Relaxed surfaces of TaPt3 (Pmmn)

Miller indices refer to the conventional cell with roughly a = 4.6 Å, b = 5.5 Å, c = 4.9 Å. A slab's termination, or an adsorbate's site, needn't be the most stable one. Unless it was free, the lattice is the bulk crystal's, which may come from another functional.

A (100) slab (12 Pt and 4 Ta atoms), relaxed in RPBE:
16
Lattice="4.9564 0 0 0 5.6302 0 0 0 21.8515" pbc="T T F"
Pt 1.636 0.029 7.445
Pt 4.194 1.408 7.399
Pt 1.636 2.786 7.445
Ta 4.205 4.223 7.651
Ta 0.797 1.408 9.664
Pt 3.294 0 9.777
Pt 3.294 2.815 9.777
Pt 0.745 4.223 9.832
Pt 4.211 1.408 12.02
Pt 1.662 0 12.074
Pt 1.662 2.815 12.074
Ta 4.16 4.223 12.188
Ta 0.751 1.408 14.201
Pt 3.32 2.844 14.407
Pt 3.32 5.601 14.407
Pt 0.763 4.223 14.453

A (100) slab with CO added as an adsorbate (1 C, 1 O, 12 Pt and 4 Ta atoms), relaxed in RPBE with the first 8 atoms held:
18
Lattice="4.9564 0 0 0 5.6302 0 0 0 21.8515" pbc="T T F"
Pt 4.194 1.408 6.149
Pt 1.636 0.029 6.195
Pt 1.636 2.786 6.195
Ta 4.205 4.223 6.401
Ta 0.797 1.408 8.414
Pt 3.294 0 8.527
Pt 3.294 2.815 8.527
Pt 0.745 4.223 8.582
Pt 4.217 1.384 10.809
Pt 1.649 2.817 10.811
Pt 1.718 0.004 10.895
Ta 4.154 4.235 10.892
Ta 0.697 1.541 12.968
Pt 3.244 2.937 13.126
Pt 0.673 4.265 13.155
Pt 3.15 0.133 13.402
C 3.119 0.244 15.27
O 3.119 0.247 16.429

A (100) slab with CO added as an adsorbate (1 C, 1 O, 12 Pt and 4 Ta atoms), relaxed in RPBE with the first 8 atoms held:
18
Lattice="4.9564 0 0 0 5.6302 0 0 0 21.8515" pbc="T T F"
Pt 4.194 1.408 6.149
Pt 1.636 0.029 6.195
Pt 1.636 2.786 6.195
Ta 4.205 4.223 6.401
Ta 0.797 1.408 8.414
Pt 3.294 0 8.527
Pt 3.294 2.815 8.527
Pt 0.745 4.223 8.582
Pt 1.687 0.01 10.834
Pt 4.209 1.407 10.847
Pt 1.687 2.805 10.834
Ta 4.171 4.222 10.866
Ta 0.778 1.408 13.01
Pt 0.768 4.223 13.101
Pt 3.295 0.009 13.283
Pt 3.295 2.807 13.283
C 3.32 4.222 14.778
O 3.332 4.223 15.959

A (100) slab with CO added as an adsorbate (1 C, 1 O, 12 Pt and 4 Ta atoms), relaxed in RPBE with the first 8 atoms held:
18
Lattice="4.9564 0 0 0 5.6302 0 0 0 21.8515" pbc="T T F"
Pt 4.194 1.408 6.149
Pt 1.636 0.029 6.195
Pt 1.636 2.786 6.195
Ta 4.205 4.223 6.401
Ta 0.797 1.408 8.414
Pt 3.294 0 8.527
Pt 3.294 2.815 8.527
Pt 0.745 4.223 8.582
Pt 4.245 1.407 10.804
Pt 1.695 2.818 10.852
Ta 4.183 4.222 10.866
Pt 1.694 5.628 10.852
Ta 0.81 1.408 12.981
Pt 3.297 0.008 13.233
Pt 3.298 2.807 13.233
Pt 0.754 4.224 13.237
C 4.039 4.221 14.649
O 4.071 4.222 15.839
